Relaxed point defects in Tb2RuGe2 (C2/m)

Each is one defect in a periodic cell, named by the atoms that it adds and removes. Nearby atoms may have rearranged, and its site needn't be the most stable one. Unless it was free, the lattice is the bulk crystal's, which may come from another functional.

One interstitial H atom (Ge16HRu8Tb16), relaxed in r2SCAN with the lattice free:
41
Lattice="0 -8.5422 0 4.8777 0 -8.9682 1.0723 0 17.927" pbc="T T T"
Tb 4.019 -4.241 -7.389
Tb 4.019 -8.512 -7.313
Ge 3.051 -6.35 -5.593
Ge 3.051 -2.131 -5.593
Tb 3.918 -8.512 -3.611
Tb 3.845 -4.241 -3.48
Tb 0.834 -8.512 -1.533
Ru 3.05 -6.358 -1.138
Ru 3.05 -2.123 -1.138
Ge 4.108 -8.512 -0.668
Ge 4.103 -4.241 -0.579
Ge 1.256 -6.385 0.611
Ge 1.256 -2.096 0.611
Ru 2.369 -8.512 1.091
Ru 2.288 -4.241 1.154
Tb 4.519 -6.381 1.538
Tb 4.519 -2.1 1.538
Ge 3.686 -8.512 3.364
Ge 3.613 -4.241 3.374
Tb 1.458 -6.462 3.513
Tb 1.458 -2.019 3.513
H 0.381 -8.512 3.563
Tb 4.383 -6.363 5.505
Tb 4.383 -2.118 5.505
Ge 2.209 -4.241 5.603
Ge 2.271 -8.512 5.68
Tb 1.319 -6.382 7.414
Tb 1.319 -2.099 7.414
Ru 3.633 -8.512 7.842
Ru 3.62 -4.241 7.828
Ge 4.652 -6.382 8.421
Ge 4.652 -2.099 8.421
Ge 1.788 -8.512 9.521
Ge 1.783 -4.241 9.534
Ru 2.804 -6.378 10.104
Ru 2.804 -2.103 10.104
Tb 2.011 -8.512 12.445
Tb 1.988 -4.241 12.451
Ge 2.744 -6.374 14.574
Ge 2.744 -2.107 14.574
Tb 1.875 -4.241 16.408
